Relaxed crystal structures

Hg3Zn3Se2S4 (P-4m2), relaxed in r2SCAN+rVV10:
{"group": "P-4m2", "cell": {"a": 4.008, "c": 17.396}, "sites": [["Zn", "1a", 0, 0, 0], ["Zn", "2e", 0, 0, 0.3387], ["Hg", "2f", 0.5, 0.5, 0.1608], ["Hg", "1c", 0.5, 0.5, 0.5], ["S", "2g", 0, 0.5, 0.0706], ["S", "2g", 0, 0.5, 0.4096], ["Se", "2g", 0, 0.5, 0.7408]]}

Hg3Zn3Se2S4 (P-4m2), relaxed in r2SCAN:
{"group": "P-4m2", "cell": {"a": 4.03, "c": 17.471}, "sites": [["Zn", "1a", 0, 0, 0], ["Zn", "2e", 0, 0, 0.3387], ["Hg", "2f", 0.5, 0.5, 0.1608], ["Hg", "1c", 0.5, 0.5, 0.5], ["S", "2g", 0, 0.5, 0.0707], ["S", "2g", 0, 0.5, 0.4096], ["Se", "2g", 0, 0.5, 0.7408]]}

HgCd2SeS2 (P3m1), relaxed in r2SCAN+rVV10:
{"group": "P3m1", "cell": {"a": 4.204, "c": 10.309}, "sites": [["Hg", "1a", 0, 0, 0], ["S", "1a", 0, 0, 0.2466], ["Cd", "1b", "1/3", "2/3", 0.3217], ["S", "1b", "1/3", "2/3", 0.5684], ["Cd", "1c", "2/3", "1/3", 0.6447], ["Se", "1c", "2/3", "1/3", 0.9011]]}

HgCd2SeS2 (I-4m2), relaxed in r2SCAN+rVV10:
{"group": "I-4m2", "cell": {"a": 4.215, "c": 17.763}, "sites": [["Hg", "2a", 0, 0, 0], ["Cd", "4e", 0, 0, 0.3384], ["S", "4f", 0, 0.5, 0.0818], ["Se", "2d", 0, 0.5, 0.75]]}

HgCd2SeS2 (Imm2), relaxed in r2SCAN+rVV10:
{"group": "Imm2", "cell": {"a": 4.215, "b": 4.212, "c": 17.775}, "sites": [["Hg", "2a", 0, 0, 0], ["Se", "2b", 0, 0.5, 0.0902], ["Cd", "2a", 0, 0, 0.6785], ["S", "2b", 0, 0.5, 0.7586], ["Cd", "2a", 0, 0, 0.3386], ["S", "2b", 0, 0.5, 0.4182]]}

Hg2CdZnSeS3 (Cm), relaxed in r2SCAN+rVV10:
{"group": "Cm", "cell": {"a": 8.251, "b": 8.21, "c": 7.08, "beta": 125.2}, "sites": [["Zn", "2a", 0, 0, 0], ["Cd", "2a", 0.5182, 0, 0.0032], ["Hg", "4b", 0.5204, 0.2566, 0.5145], ["Se", "2a", 0.3635, 0, 0.2407], ["S", "2a", 0.8933, 0, 0.2403], ["S", "4b", 0.8968, 0.2351, 0.7738]]}

Hg2CdZnSeS3 (Pmm2), relaxed in r2SCAN+rVV10:
{"group": "Pmm2", "cell": {"a": 4.075, "b": 4.08, "c": 11.795}, "sites": [["Hg", "1a", 0, 0, 0], ["Se", "1b", 0, 0.5, 0.1416], ["Hg", "1d", 0.5, 0.5, 0.2838], ["S", "1c", 0.5, 0, 0.4134], ["Zn", "1a", 0, 0, 0.515], ["S", "1b", 0, 0.5, 0.6167], ["Cd", "1d", 0.5, 0.5, 0.7438], ["S", "1c", 0.5, 0, 0.87]]}

Hg2CdZnSeS3 (P21), relaxed in r2SCAN+rVV10:
{"group": "P2_1", "cell": {"a": 8.208, "b": 5.788, "c": 8.213, "beta": 90.35}, "sites": [["Hg", "2a", 0.8568, 0, 0.8509], ["Hg", "2a", 0.3776, 0.9695, 0.8704], ["Cd", "2a", 0.8685, 0.0065, 0.3831], ["Zn", "2a", 0.3822, -0.0031, 0.3821], ["Se", "2a", 0.1254, 0.2496, 0.8777], ["S", "2a", 0.6129, 0.2696, 0.8542], ["S", "2a", 0.1416, 0.2154, 0.3859], ["S", "2a", 0.6088, 0.243, 0.3945]]}

Hg2CdZnSeS3 (P1), relaxed in r2SCAN+rVV10:
{"group": "P1", "cell": {"a": 5.814, "b": 5.815, "c": 7.099, "alpha": 114.29, "beta": 113.79, "gamma": 90.32}, "sites": [["Hg", "1a", 0, 0, 0], ["Hg", "1a", 0.2548, 0.7605, 0.505], ["Cd", "1a", 0.5148, 0.5125, -0.0011], ["Zn", "1a", 0.7776, 0.252, 0.5176], ["Se", "1a", 0.4161, 0.3708, 0.2701], ["S", "1a", 0.8769, 0.9038, 0.2716], ["S", "1a", 0.1171, 0.6077, 0.7447], ["S", "1a", 0.6451, 0.1422, 0.7438]]}
